Relaxed point defects in ZnGeP2 (I-42d)

Each is one defect in a periodic cell, named by the atoms that it adds and removes. Nearby atoms may have rearranged, and its site needn't be the most stable one. Unless it was free, the lattice is the bulk crystal's, which may come from another functional.

Bi in place of one Ge atom (BiGe11P24Zn12, charge -1), loosely relaxed in r2SCAN:
48
Lattice="2.7233 -8.1698 -5.3642 2.7233 8.1698 -5.3642 8.1698 -2.7233 5.3642" pbc="T T T"
Zn 5.481 -2.739 -8.148
P 7.028 -1.467 -6.967
P 3.932 1.521 -6.898
P 4.118 -4.072 -6.729
Ge 5.464 -5.425 -5.375
Zn 8.162 -2.744 -5.423
Bi 5.264 -0.217 -5.371
Ge 10.854 -0.013 -5.397
Zn 13.561 -2.705 -5.314
Zn 8.186 2.654 -5.309
P 9.46 -1.35 -4.102
P 4.119 4.044 -4.084
P 4.135 -6.802 -4.048
P 6.779 -4.053 -4.028
P 12.186 -4.058 -3.998
P 6.82 1.384 -3.925
P 3.722 -1.678 -3.593
Ge 5.55 -8.191 -2.803
Zn 2.744 -5.403 -2.753
Zn 8.174 -5.419 -2.691
Ge 10.808 -2.656 -2.747
Zn 8.183 -0.008 -2.659
Ge 5.459 2.747 -2.686
Ge 10.904 2.708 -2.683
Ge 5.401 -2.805 -2.595
Zn 2.621 0.044 -2.531
P 9.533 -9.497 -1.354
P 6.811 -6.83 -1.377
P 6.844 -1.433 -1.353
P 4.097 -4.18 -1.268
P 9.548 -4.037 -1.348
P 4.1 1.408 -1.338
P 9.517 1.394 -1.332
P 6.819 4.074 -1.343
P 1.271 -1.396 -1.249
Zn 5.51 0.001 -0.072
Zn 10.875 -5.473 -0.029
Ge 2.741 -2.743 -0.027
Ge 8.185 -2.735 0.023
Zn 10.857 0.013 -0.026
Ge 8.166 2.742 -0.015
P 4.16 -1.372 1.234
P 9.476 -6.815 1.278
P 6.822 1.378 1.326
P 6.844 -4.103 1.351
P 9.522 -1.351 1.361
Zn 5.458 -2.723 2.662
Ge 8.173 0.029 2.673

Bi in place of one Ge atom (BiGe31P64Zn32, charge +1), relaxed in r2SCAN:
128
Lattice="0 -10.893 -10.7285 -10.893 0 -10.7285 10.893 0 -10.7285" pbc="T T T"
P -1.506 -9.413 -28.31
P -4.114 -9.536 -25.471
P -1.338 -6.814 -25.482
P 1.468 -9.413 -25.329
Zn -2.763 -10.864 -24.081
Ge 5.448 -8.177 -24.14
Ge -0.014 -8.12 -24.078
Ge 0 -2.73 -24.142
P -6.809 -9.52 -22.804
P -1.36 -9.505 -22.774
P 4.086 -9.5 -22.782
P -4.084 -6.831 -22.796
P 1.366 -6.801 -22.764
P -1.367 -4.068 -22.802
Zn -5.43 -10.881 -21.471
Zn -5.451 -5.455 -21.457
Zn 5.447 -5.452 -21.457
Ge -2.731 -8.164 -21.439
Ge 2.719 -8.169 -21.439
Zn -0.018 -5.437 -21.449
P 6.789 -9.525 -20.151
P -9.505 -9.545 -20.13
P -4.064 -9.536 -20.106
P 1.382 -9.537 -20.107
P -6.83 -6.819 -20.114
P -1.383 -6.807 -20.106
P 4.063 -6.809 -20.11
P -4.071 -4.088 -20.116
P 1.4 -4.1 -20.134
P -1.394 -1.36 -20.13
Zn -5.448 -8.174 -18.77
Zn -0.005 -8.178 -18.771
Zn 5.435 -8.174 -18.775
Ge -8.162 -5.454 -18.773
Ge -2.734 -5.45 -18.776
Ge 2.722 -5.456 -18.77
Ge 8.171 -5.448 -18.77
Zn -0.028 -2.768 -18.836
Zn -5.45 -2.733 -18.768
P 1.506 -1.492 -17.585
P -6.814 -9.562 -17.427
P -1.364 -9.56 -17.43
P 4.084 -9.555 -17.43
P -9.535 -6.793 -17.437
P -4.086 -6.792 -17.429
P 1.358 -6.792 -17.432
P 6.792 -6.782 -17.441
P -6.809 -4.114 -17.426
P -1.363 -4.109 -17.438
P 4.101 -4.123 -17.442
P -4.083 -1.342 -17.427
Zn -2.724 -8.177 -16.095
Zn 2.718 -8.177 -16.093
Zn -8.137 -8.132 -16.107
Zn 8.119 -8.138 -16.069
Ge -5.447 -5.453 -16.09
Ge -0.004 -5.455 -16.094
Ge 5.446 -5.453 -16.09
Ge -10.891 -5.448 -16.092
Zn -2.758 -2.77 -16.106
Zn 2.774 -2.767 -16.072
Zn -8.171 -2.73 -16.093
Zn 8.17 -2.73 -16.093
Bi 0.002 -0.008 -16.107
Ge 5.45 -0.007 -16.089
P -4.106 -9.538 -14.751
P 1.335 -9.536 -14.752
P -1.345 -6.811 -14.753
P 4.105 -6.814 -14.754
P -9.552 -4.093 -14.75
P 1.336 -4.087 -14.754
P 6.782 -4.09 -14.754
P -6.788 -1.367 -14.751
P -6.778 -6.804 -14.745
P -4.117 -4.102 -14.744
P 4.11 -1.366 -14.742
P -1.472 -1.487 -14.599
Ge -0.005 -8.174 -13.414
Ge 5.441 -8.167 -13.402
Zn -2.725 -5.457 -13.411
Zn 2.722 -5.455 -13.415
Zn 8.164 -5.451 -13.415
Zn -8.168 -5.447 -13.412
Ge 0.009 -2.782 -13.35
Ge -5.45 -2.728 -13.412
Ge 5.446 -2.737 -13.402
Zn 2.76 -0.037 -13.353
Zn 8.17 -0.01 -13.417
P -1.366 -9.516 -12.075
P -4.091 -6.83 -12.076
P 1.359 -6.836 -12.073
P -6.803 -4.075 -12.075
P 4.079 -4.076 -12.068
P -9.531 -1.39 -12.073
P -4.089 -1.403 -12.054
P 6.803 -1.385 -12.074
P -1.369 -4.102 -12.035
P 1.357 -1.399 -12.046
Ge -2.732 -8.174 -10.746
Ge 2.729 -8.172 -10.739
Zn 0.014 -5.465 -10.719
Ge -8.161 -2.73 -10.746
Ge -2.72 -2.733 -10.711
Ge 2.73 -2.74 -10.712
Ge 8.158 -2.733 -10.737
Zn -0.001 -0.006 -10.714
Zn 5.429 -0.02 -10.741
P -1.401 -6.805 -9.405
P -4.064 -4.095 -9.382
P 1.382 -4.097 -9.377
P -6.79 -1.378 -9.424
P -1.383 -1.369 -9.378
P 4.063 -1.369 -9.378
Zn 0.024 -8.134 -8.105
Ge -8.109 0 -8.107
Ge 8.107 -0.01 -8.104
Zn -5.437 -2.73 -8.048
Zn 0.003 -2.73 -8.042
Ge -2.724 -0.007 -8.038
Ge 2.723 -0.005 -8.039
P -1.362 -4.112 -6.701
P -4.088 -1.348 -6.701
P 1.362 -1.346 -6.702
Ge -0.001 -0.007 -5.364
Ge 5.44 -0.003 -5.362
P -1.339 -1.37 -4.024
Zn 2.718 -0.005 -2.69
Zn -0.002 -0.007 -0.018

Bi in place of one Ge atom (BiGe31P64Zn32, atomic moments summing to 0.5 μB), relaxed in r2SCAN:
128
Lattice="0 -10.893 -10.7285 -10.893 0 -10.7285 10.893 0 -10.7285" pbc="T T T"
P -1.518 -9.398 -28.34
Ge 0.001 -5.452 -26.822
P -4.102 -9.535 -25.47
P -1.335 -6.812 -25.473
P 1.513 -9.365 -25.304
Zn -2.759 -10.879 -24.076
Ge 5.442 -8.174 -24.143
Ge 0.022 -8.114 -24.085
P -6.803 -9.505 -22.809
P -1.35 -9.497 -22.791
P 4.096 -9.497 -22.771
P -4.082 -6.827 -22.796
P 1.37 -6.784 -22.751
P -1.364 -4.06 -22.804
Zn -5.431 -10.873 -21.47
Ge -2.719 -8.164 -21.451
Ge 2.724 -8.162 -21.439
Zn -0.016 -5.432 -21.448
P 6.782 -9.525 -20.161
P -9.491 -9.545 -20.128
P -4.057 -9.527 -20.112
P 1.381 -9.531 -20.107
P -6.825 -6.811 -20.118
P -1.384 -6.802 -20.108
P 4.066 -6.801 -20.108
P -4.068 -4.082 -20.114
P 1.399 -4.099 -20.14
P -1.405 -1.352 -20.135
Ge 2.724 -10.891 -18.768
Ge 8.112 -10.876 -18.832
Zn -5.445 -8.169 -18.773
Zn -0.002 -8.167 -18.771
Zn 5.445 -8.165 -18.777
Ge -8.164 -5.453 -18.775
Ge 8.17 -5.451 -18.772
Ge -2.729 -5.445 -18.774
Ge 2.73 -5.44 -18.771
Zn -0.02 -2.754 -18.848
P 1.518 -1.503 -17.619
P -6.812 -9.559 -17.441
P -1.363 -9.553 -17.429
P 4.089 -9.551 -17.431
P -9.535 -6.794 -17.445
P -4.087 -6.785 -17.431
P 1.36 -6.778 -17.436
P 6.798 -6.78 -17.43
P -6.81 -4.111 -17.431
P -1.356 -4.103 -17.446
P 4.099 -4.11 -17.426
P -4.084 -1.336 -17.44
Zn -2.727 -8.169 -16.096
Zn 2.724 -8.164 -16.1
Zn -8.137 -8.132 -16.111
Zn 8.137 -8.146 -16.08
Ge -5.45 -5.451 -16.086
Ge -0.005 -5.447 -16.093
Ge 5.447 -5.447 -16.092
Zn -2.759 -2.771 -16.117
Zn -8.165 -2.724 -16.094
Zn 2.755 -2.747 -16.083
Ge -5.443 -0.001 -16.092
Bi -0.003 -0.011 -16.081
Ge 5.44 -0.003 -16.095
P -4.113 -9.533 -14.758
P 1.341 -9.526 -14.756
P -6.782 -6.802 -14.751
P -1.346 -6.807 -14.752
P 4.104 -6.806 -14.754
P -9.551 -4.088 -14.756
P -4.116 -4.096 -14.757
P 1.329 -4.08 -14.753
P 6.785 -4.081 -14.754
P -6.781 -1.362 -14.75
P 4.096 -1.356 -14.746
P -1.525 -1.544 -14.566
Zn 2.724 -10.889 -13.418
Ge -0.001 -8.167 -13.415
Ge 5.45 -8.161 -13.414
Zn -8.168 -5.446 -13.412
Zn -2.728 -5.448 -13.414
Zn 2.717 -5.442 -13.42
Zn 8.168 -5.444 -13.417
Ge -0.023 -2.788 -13.353
Ge -5.439 -2.724 -13.411
Ge 5.437 -2.727 -13.415
Zn 2.756 -0.015 -13.351
P -1.367 -9.509 -12.078
P -4.092 -6.829 -12.08
P 1.367 -6.832 -12.074
P -6.802 -4.065 -12.079
P 4.078 -4.066 -12.07
P -9.532 -1.381 -12.075
P 1.35 -1.401 -12.063
P 6.799 -1.384 -12.08
P -1.369 -4.118 -12.02
P -4.098 -1.397 -12.036
Zn -0.003 -10.891 -10.74
Ge -2.735 -8.17 -10.744
Ge 2.73 -8.17 -10.736
Zn 0.017 -5.465 -10.714
Zn -5.445 -5.446 -10.732
Zn 5.446 -5.444 -10.732
Ge -8.161 -2.724 -10.745
Ge -2.724 -2.738 -10.71
Ge 2.72 -2.73 -10.721
Ge 8.158 -2.726 -10.74
Zn 0.003 -0.001 -10.727
Zn 5.429 -0.017 -10.741
P -1.399 -6.799 -9.41
P -4.07 -4.091 -9.375
P 1.385 -4.091 -9.377
P -6.781 -1.37 -9.437
P -1.382 -1.363 -9.384
P 4.056 -1.365 -9.383
Zn 0.017 -8.143 -8.113
Ge -8.111 -0.024 -8.104
Zn -5.444 -2.722 -8.046
Zn 0.003 -2.724 -8.044
Zn 5.441 -2.725 -8.044
Ge -2.721 -0.001 -8.043
P -1.359 -4.111 -6.705
P -4.086 -1.339 -6.703
P 1.363 -1.34 -6.7
Zn -2.721 -2.724 -5.369
Ge 0.001 0.001 -5.362
P -1.342 -1.362 -4.025
Ge 0.003 -2.724 -2.689
Zn -2.73 0 -2.691

Sn in place of one P atom (Ge12P23SnZn12, charge +1), relaxed in r2SCAN:
48
Lattice="2.7233 -8.1698 -5.3642 2.7233 8.1698 -5.3642 8.1698 -2.7233 5.3642" pbc="T T T"
Zn 5.483 -2.675 -8.083
Ge 8.236 -0.034 -7.815
Zn 5.229 2.917 -7.788
P 4.116 -4.025 -6.759
P 4.1 1.267 -6.668
P 6.834 -1.416 -6.615
Ge 5.516 -5.314 -5.415
Zn 2.774 -2.681 -5.385
Zn 8.238 -2.749 -5.3
Ge 5.494 -0.029 -5.306
Zn 2.734 2.741 -5.35
Ge 5.442 5.475 -5.328
Sn 4.008 -6.923 -4.085
P 6.85 -4.061 -3.98
P 12.19 -4.132 -4.049
P 4.113 -1.352 -3.986
P 9.592 -1.349 -4.003
P 6.827 1.37 -4.013
P 4.117 4.094 -4.03
Zn 8.186 -5.464 -2.66
Ge 5.482 -2.709 -2.68
Ge 10.895 -2.746 -2.693
Zn 2.743 0.037 -2.668
Zn 8.19 0.002 -2.672
Ge 5.474 2.738 -2.699
P 9.488 -9.468 -1.437
P 4.11 1.433 -1.355
P 6.826 4.075 -1.353
P 9.538 -4.056 -1.336
P 4.129 -4.046 -1.31
P 1.379 -1.366 -1.344
P 6.813 -1.358 -1.325
P 9.556 1.382 -1.349
P 6.893 -6.826 -1.244
Zn 10.64 5.312 -0.185
Ge 8.231 -8.181 0.043
Zn 5.483 -5.445 0.028
Ge 8.19 -2.695 -0.004
Zn 5.438 0.028 -0.004
Ge 8.141 2.692 -0.014
P 9.569 -6.771 1.327
P 6.849 -4.057 1.329
P 4.041 -1.297 1.343
P 9.535 -1.347 1.344
P 6.817 1.355 1.337
Zn 5.425 -2.721 2.643
Ge 8.177 -5.426 2.685
Ge 8.202 0.041 2.667

Sn in place of one P atom (Ge12P23SnZn12, charge +3), relaxed in r2SCAN:
48
Lattice="2.7233 -8.1698 -5.3642 2.7233 8.1698 -5.3642 8.1698 -2.7233 5.3642" pbc="T T T"
Zn 5.489 -2.696 -8.099
Ge 8.231 -0.181 -7.859
Zn 5.158 2.918 -7.816
P 4.103 -4.016 -6.795
P 4.08 1.266 -6.672
P 6.792 -1.445 -6.618
Ge 5.51 -5.333 -5.5
Zn 2.762 -2.678 -5.406
Zn 2.731 2.741 -5.353
Zn 8.234 -2.779 -5.312
Ge 5.475 -0.02 -5.301
Ge 10.897 0.019 -5.31
Ge 5.462 5.44 -5.329
Sn 3.955 -6.836 -4.073
P 6.801 -4.089 -4.012
P 12.177 -4.128 -4.026
P 4.096 -1.358 -4.01
P 9.557 -1.359 -4.02
P 6.83 1.363 -4.028
P 4.121 4.078 -4.037
Zn 8.181 -5.475 -2.699
Ge 5.455 -2.708 -2.701
Ge 10.861 -2.737 -2.681
Zn 2.749 0.048 -2.705
Zn 8.175 -0.001 -2.684
Ge 5.485 2.728 -2.709
P 9.535 -9.409 -1.376
P 4.114 -4.067 -1.353
P 9.506 -4.075 -1.362
P 6.81 -1.372 -1.352
P 4.121 1.403 -1.387
P 9.562 1.369 -1.362
P 6.833 4.07 -1.355
P 6.834 -6.845 -1.344
P 1.425 -1.344 -1.336
Zn 10.552 5.191 -0.264
Zn 5.461 -5.467 -0.006
Ge 8.177 -2.702 -0.018
Zn 5.445 0.007 -0.031
Ge 8.15 2.662 -0.027
P 9.536 -6.737 1.301
P 6.842 -4.075 1.303
P 9.53 -1.356 1.318
P 4.09 -1.342 1.336
P 6.81 1.343 1.311
Ge 8.218 0.043 2.636
Ge 8.164 -5.402 2.706
Zn 5.485 -2.747 2.691

Sn in place of one P atom (Ge12P23SnZn12, charge +2, atomic moments summing to 0.6 μB), relaxed in r2SCAN:
48
Lattice="2.7233 -8.1698 -5.3642 2.7233 8.1698 -5.3642 8.1698 -2.7233 5.3642" pbc="T T T"
Zn 5.492 -2.674 -8.092
Ge 8.241 -0.108 -7.831
Zn 5.203 2.928 -7.801
P 4.111 -4.006 -6.78
P 4.101 1.276 -6.67
P 6.818 -1.425 -6.611
Ge 5.517 -5.305 -5.464
Zn 2.771 -2.671 -5.391
Zn 2.739 2.75 -5.352
Zn 8.246 -2.757 -5.306
Ge 5.491 -0.016 -5.3
Sn 3.999 -6.863 -4.07
P 6.833 -4.067 -3.996
P 12.198 -4.113 -4.042
P 4.111 -1.348 -3.997
P 9.581 -1.344 -4.011
P 6.834 1.377 -4.019
P 4.125 4.098 -4.036
Zn 8.193 -5.457 -2.676
Ge 5.476 -2.698 -2.689
Ge 10.888 -2.73 -2.688
Zn 8.187 0.008 -2.677
Zn 2.754 0.056 -2.691
Ge 5.484 2.746 -2.704
P 9.513 -9.426 -1.414
P 4.122 1.429 -1.37
P 9.569 1.384 -1.361
P 6.837 4.079 -1.353
P 6.866 -6.823 -1.294
P 9.533 -4.053 -1.347
P 4.123 -4.039 -1.329
P 6.817 -1.354 -1.335
P 1.41 -1.346 -1.349
Zn 10.617 5.276 -0.223
Ge 8.207 -8.158 0.046
Zn 5.471 -5.444 0.01
Ge 2.733 -2.696 0.035
Ge 8.192 -2.687 -0.011
Zn 5.447 0.031 -0.014
Ge 8.161 2.69 -0.023
P 9.557 -6.75 1.313
P 6.85 -4.055 1.311
P 4.073 -1.309 1.341
P 9.539 -1.339 1.331
P 6.822 1.367 1.321
Ge 8.214 0.056 2.648
Ge 8.176 -5.401 2.69
Zn 5.459 -2.728 2.667

Sn in place of one P atom (Ge32P63SnZn32, charge -1), relaxed in r2SCAN:
128
Lattice="0 -10.893 -10.7285 -10.893 0 -10.7285 10.893 0 -10.7285" pbc="T T T"
P -1.404 -9.573 -28.111
P -4.094 -9.532 -25.499
P 1.342 -9.536 -25.479
P -1.332 -6.803 -25.489
Ge -5.417 -8.178 -24.16
Zn -2.728 -10.891 -24.141
Ge 0.002 -8.168 -24.145
Zn -2.709 -5.444 -24.146
P -6.787 -9.468 -22.822
P -1.361 -9.506 -22.802
P 4.088 -9.508 -22.797
P -4.074 -6.824 -22.81
P 1.361 -6.828 -22.798
P -1.36 -4.064 -22.798
Zn -5.469 -10.878 -21.459
Zn 0.001 -10.891 -21.462
Ge -2.727 -8.169 -21.462
Ge 2.725 -8.167 -21.458
Zn 0.001 -5.442 -21.458
Ge -2.748 -2.752 -21.448
Sn -9.693 -9.533 -20.122
P -4.064 -9.528 -20.114
P 1.384 -9.529 -20.116
P 6.829 -9.53 -20.116
P -6.793 -6.778 -20.134
P -1.385 -6.809 -20.119
P 4.061 -6.801 -20.118
P -4.078 -4.099 -20.106
P 1.383 -4.082 -20.111
P -1.418 -1.398 -20.13
Ge -2.726 -10.891 -18.771
Ge 2.726 -10.89 -18.776
Zn -5.466 -8.177 -18.774
Zn -0.001 -8.165 -18.777
Zn 5.451 -8.16 -18.78
Ge -8.164 -5.461 -18.785
Ge -2.725 -5.453 -18.773
Ge 2.726 -5.44 -18.77
Zn 0.007 -2.709 -18.772
Ge 2.754 -0.047 -18.72
Zn 10.753 -8.045 -18.632
P -6.781 -9.587 -17.406
P -1.359 -9.552 -17.432
P 4.088 -9.546 -17.439
P -9.53 -6.778 -17.409
P -4.091 -6.788 -17.433
P 1.359 -6.781 -17.435
P 6.811 -6.769 -17.446
P -6.816 -4.112 -17.43
P -1.366 -4.102 -17.437
P 4.091 -4.1 -17.428
P 1.381 -1.387 -17.388
P -4.093 -1.342 -17.438
Ge -5.422 -10.884 -16.07
Ge 0.002 -10.89 -16.088
Zn -8.157 -8.188 -16.101
Zn -2.722 -8.164 -16.096
Zn 2.73 -8.158 -16.098
Zn 8.155 -8.153 -16.09
Ge -5.45 -5.448 -16.09
Ge -0.007 -5.443 -16.095
Ge 5.453 -5.443 -16.097
Zn -2.727 -2.719 -16.095
Zn 2.734 -2.739 -16.063
Ge 0.009 -0.019 -16.088
P 1.343 -9.519 -14.758
P -1.347 -6.802 -14.754
P 4.125 -6.807 -14.758
P -9.547 -4.083 -14.756
P -4.112 -4.08 -14.752
P 1.326 -4.08 -14.755
P 6.796 -4.082 -14.755
P -6.794 -1.354 -14.75
P -4.092 -9.523 -14.741
P -6.786 -6.813 -14.747
P -1.347 -1.363 -14.743
P 4.12 -1.36 -14.743
Zn 2.733 -5.424 -13.454
Zn 2.73 -10.866 -13.405
Ge -5.438 -8.164 -13.404
Ge 0.009 -8.152 -13.415
Zn -8.168 -5.444 -13.416
Zn -2.726 -5.439 -13.411
Ge -10.874 -2.739 -13.417
Ge -5.452 -2.717 -13.412
Ge -0.006 -2.724 -13.406
Ge 5.454 -2.723 -13.413
Zn 2.728 -0.001 -13.412
Zn 8.155 -0.013 -13.43
P -1.408 -9.488 -12.124
P -4.085 -6.82 -12.059
P 1.382 -6.775 -12.122
P -1.369 -4.059 -12.06
P 4.09 -4.064 -12.082
P -6.822 -4.05 -12.072
P -9.533 -1.389 -12.095
P -4.095 -1.373 -12.068
P 1.362 -1.384 -12.07
P 6.809 -1.39 -12.065
Zn 10.745 -0.126 -10.876
Ge 2.754 -8.109 -10.78
Ge -2.718 -8.164 -10.722
Zn 0.015 -5.451 -10.738
Zn -5.457 -5.431 -10.736
Zn 5.46 -5.435 -10.741
Ge -8.171 -2.705 -10.714
Ge -2.731 -2.711 -10.726
Ge 2.728 -2.727 -10.737
Zn 5.45 0 -10.731
P -1.398 -6.774 -9.379
P -4.085 -4.063 -9.392
P 1.391 -4.082 -9.388
P -6.801 -1.381 -9.368
P -1.383 -1.354 -9.387
P 4.062 -1.363 -9.389
Ge -2.739 -5.418 -8.07
Zn 0.002 -2.723 -8.053
Ge 8.168 -0.005 -8.051
Zn -5.437 -2.723 -8.043
Zn 5.436 -2.729 -8.044
P -1.358 -4.105 -6.713
P -4.078 -1.339 -6.695
P 1.36 -1.334 -6.71
Ge 0.015 -5.433 -5.364
Zn -2.707 -2.723 -5.37
Zn 2.724 -2.717 -5.369
Ge 5.443 0 -5.367
P -1.33 -1.367 -4.018

Sn in place of one P atom (Ge32P63SnZn32, atomic moments summing to 0.6 μB), relaxed in r2SCAN:
128
Lattice="0 -10.893 -10.7285 -10.893 0 -10.7285 10.893 0 -10.7285" pbc="T T T"
P -1.416 -9.586 -28.092
P -4.095 -9.532 -25.489
P 1.351 -9.535 -25.476
P -1.329 -6.804 -25.477
Ge -5.411 -8.167 -24.158
Zn -2.719 -10.89 -24.139
Ge 0.005 -8.176 -24.139
Ge 5.448 -8.167 -24.126
Zn -2.703 -5.437 -24.139
P -6.768 -9.484 -22.832
P -1.359 -9.507 -22.793
P 4.086 -9.51 -22.789
P -4.066 -6.82 -22.804
P 1.363 -6.832 -22.795
P -1.349 -4.053 -22.789
Zn -5.455 -10.883 -21.455
Zn 0.007 -10.891 -21.459
Ge -2.723 -8.167 -21.454
Ge 2.725 -8.168 -21.45
Zn 0.008 -5.444 -21.455
Ge 8.154 -8.155 -21.444
Ge -2.742 -2.75 -21.441
Ge 2.733 -2.72 -21.43
Sn -9.658 -9.498 -20.093
P -4.06 -9.53 -20.111
P 1.384 -9.528 -20.11
P 6.826 -9.531 -20.107
P -6.798 -6.794 -20.133
P -1.378 -6.806 -20.116
P 4.062 -6.8 -20.111
P -4.077 -4.098 -20.097
P 1.385 -4.086 -20.104
P -1.414 -1.397 -20.086
Ge 2.729 -10.89 -18.776
Zn -5.458 -8.181 -18.774
Zn 0.004 -8.163 -18.773
Zn 5.445 -8.161 -18.774
Ge -2.723 -5.457 -18.769
Ge 2.73 -5.441 -18.761
Zn 0.018 -2.728 -18.753
Zn 5.46 -2.726 -18.76
Ge 2.776 -0.084 -18.703
Zn 10.663 -8.037 -18.613
P -6.777 -9.585 -17.405
P -1.358 -9.55 -17.432
P 4.087 -9.548 -17.432
P -9.533 -6.797 -17.427
P -4.093 -6.792 -17.432
P 1.363 -6.781 -17.428
P 6.814 -6.776 -17.442
P -6.824 -4.122 -17.433
P -1.366 -4.108 -17.432
P 4.098 -4.102 -17.42
P -4.105 -1.355 -17.429
P 1.383 -1.398 -17.375
Ge 0.005 -10.886 -16.089
Ge 5.444 -10.891 -16.09
Zn -8.155 -8.19 -16.1
Zn -2.72 -8.165 -16.096
Zn 2.733 -8.158 -16.094
Zn 8.15 -8.148 -16.074
Ge -5.453 -5.452 -16.091
Ge -10.885 -5.436 -16.087
Ge -0.002 -5.441 -16.089
Ge 5.462 -5.444 -16.091
Zn -2.723 -2.722 -16.092
Zn 2.744 -2.744 -16.053
Ge 0.019 -0.022 -16.076
Ge 5.474 -0.003 -16.066
P 1.345 -9.52 -14.752
P -1.348 -6.798 -14.754
P 4.128 -6.806 -14.758
P -4.114 -4.082 -14.752
P 1.333 -4.08 -14.75
P -6.793 -1.36 -14.752
P -4.095 -9.519 -14.738
P -6.788 -6.816 -14.747
P -9.546 -4.076 -14.744
P 6.8 -4.081 -14.747
P -1.341 -1.368 -14.741
P 4.126 -1.365 -14.733
Zn 2.744 -5.418 -13.454
Zn 2.74 -10.866 -13.414
Ge 0.018 -8.137 -13.425
Zn -8.17 -5.45 -13.412
Zn -2.724 -5.435 -13.409
Ge -10.879 -2.714 -13.405
Ge -5.449 -2.716 -13.409
Ge 0.001 -2.724 -13.402
Ge 5.463 -2.722 -13.401
Zn 2.733 -0.004 -13.407
Zn 8.157 -0.009 -13.424
P -1.401 -9.46 -12.111
P -4.091 -6.813 -12.061
P 1.385 -6.767 -12.127
P -6.822 -4.053 -12.074
P -1.365 -4.057 -12.058
P 4.096 -4.063 -12.074
P -9.509 -1.365 -12.06
P -4.086 -1.375 -12.068
P 1.368 -1.385 -12.065
P 6.819 -1.384 -12.052
Zn 10.665 -0.146 -10.894
Ge 2.776 -8.108 -10.829
Zn -5.46 -5.43 -10.729
Zn 0.018 -5.444 -10.739
Zn 5.463 -5.437 -10.739
Ge -2.725 -2.711 -10.72
Ge 2.731 -2.726 -10.731
Zn 5.447 -0.001 -10.726
P -1.418 -6.758 -9.39
P -4.084 -4.062 -9.387
P 1.388 -4.082 -9.388
P -6.791 -1.387 -9.371
P -1.375 -1.355 -9.382
P 4.064 -1.362 -9.388
Ge 2.725 -5.464 -8.068
Ge -2.746 -5.409 -8.056
Zn 0.008 -2.719 -8.047
Zn 5.426 -2.733 -8.043
Ge -2.721 0 -8.042
Ge 8.148 -0.007 -8.03
P -1.356 -4.1 -6.706
P -4.071 -1.341 -6.692
P 1.363 -1.331 -6.705
Zn -2.708 -2.721 -5.36
Zn 2.722 -2.719 -5.371
P -1.329 -1.356 -4.013

Mn in place of one Ge atom (Ge11MnP24Zn12, charge +3, atomic moments summing to 2.3 μB), relaxed in r2SCAN:
48
Lattice="2.7233 -8.1698 -5.3642 2.7233 8.1698 -5.3642 8.1698 -2.7233 5.3642" pbc="T T T"
Zn 5.459 -0.009 -10.714
Zn 5.439 -2.74 -8.05
Ge 8.192 -0.002 -8.019
P 4.097 -4.09 -6.701
P 6.799 -1.31 -6.69
P 4.106 1.328 -6.7
Zn 8.144 -2.761 -5.356
Mn 5.421 -0.022 -5.386
Ge 5.444 -5.453 -5.334
Ge 10.897 -0.007 -5.339
P 6.72 1.318 -4.08
P 4.108 -6.824 -4.017
P 6.782 -4.083 -4.01
P 12.228 -4.054 -4.031
P 9.543 -1.381 -4.048
P 4.157 -1.347 -4.026
P 4.106 4.093 -4.031
Zn 2.728 -5.442 -2.687
Zn 8.178 -5.446 -2.682
Zn 2.714 -0.001 -2.698
Zn 8.164 -0.018 -2.704
Ge 5.441 2.702 -2.669
Ge 10.897 2.714 -2.66
Ge 5.445 -2.734 -2.646
Ge 10.884 -2.715 -2.65
P 9.513 -9.52 -1.354
P 1.37 -1.363 -1.359
P 6.823 -1.372 -1.356
P 4.059 1.377 -1.355
P 9.508 1.374 -1.369
P 6.81 4.074 -1.362
P 6.839 -6.821 -1.341
P 4.073 -4.09 -1.339
P 9.525 -4.071 -1.343
Zn 5.457 -5.464 -0.007
Zn 10.891 -5.43 0.002
Ge 2.731 -2.722 0.005
Ge 8.156 -2.735 0.013
Zn 5.467 0.003 0.001
Zn 10.89 0.013 0
Ge 8.169 2.72 0.015
P 9.527 -6.798 1.346
P 6.824 -4.106 1.343
P 4.073 -1.334 1.314
P 9.509 -1.349 1.319
P 6.833 1.356 1.336
Zn 5.447 -2.728 2.677
Ge 8.181 -0.012 2.714

Mn in place of one Ge atom (Ge11MnP24Zn12, charge +1, atomic moments summing to 2.3 μB), relaxed in r2SCAN:
48
Lattice="2.7233 -8.1698 -5.3642 2.7233 8.1698 -5.3642 8.1698 -2.7233 5.3642" pbc="T T T"
Zn 5.432 -2.725 -8.046
Ge 8.186 -0.014 -8.036
P 4.096 -4.101 -6.686
P 6.798 -1.324 -6.686
P 4.101 1.328 -6.69
Zn 2.729 -8.166 -5.356
Ge 5.442 -5.462 -5.353
Zn 2.724 -2.706 -5.366
Mn 5.426 -0.022 -5.401
Ge 10.9 -0.018 -5.371
Zn 2.72 2.741 -5.354
Zn 8.182 2.693 -5.365
Zn 8.155 -2.747 -5.345
P 6.701 1.317 -4.073
P 4.106 -6.824 -4.003
P 6.777 -4.091 -4.011
P 12.225 -4.079 -4.029
P 9.542 -1.366 -4.037
P 4.168 -1.328 -4.036
P 4.11 4.089 -4.02
Zn 8.178 -5.452 -2.685
Zn 2.732 -5.441 -2.684
Ge 5.453 -2.732 -2.661
Ge 10.892 -2.716 -2.671
Zn 2.714 0.014 -2.689
Zn 8.168 -0.009 -2.704
Ge 5.433 2.72 -2.673
Ge 10.904 2.714 -2.677
P 9.515 1.379 -1.362
P 6.805 4.073 -1.354
P 9.537 -9.523 -1.345
P 6.821 -6.831 -1.338
P 4.08 -4.077 -1.328
P 9.526 -4.062 -1.345
P 1.369 -1.375 -1.347
P 6.815 -1.376 -1.346
P 4.079 1.376 -1.34
Ge 2.723 -2.719 -0.003
Ge 8.16 -2.73 -0.004
Zn 5.457 0.008 -0.005
Ge 8.156 2.722 0.004
P 9.517 -6.81 1.341
P 4.07 -1.355 1.328
P 9.508 -1.361 1.328
P 6.827 -4.099 1.352
P 6.84 1.351 1.351
Zn 5.444 -2.716 2.671
Ge 8.183 -0.004 2.697
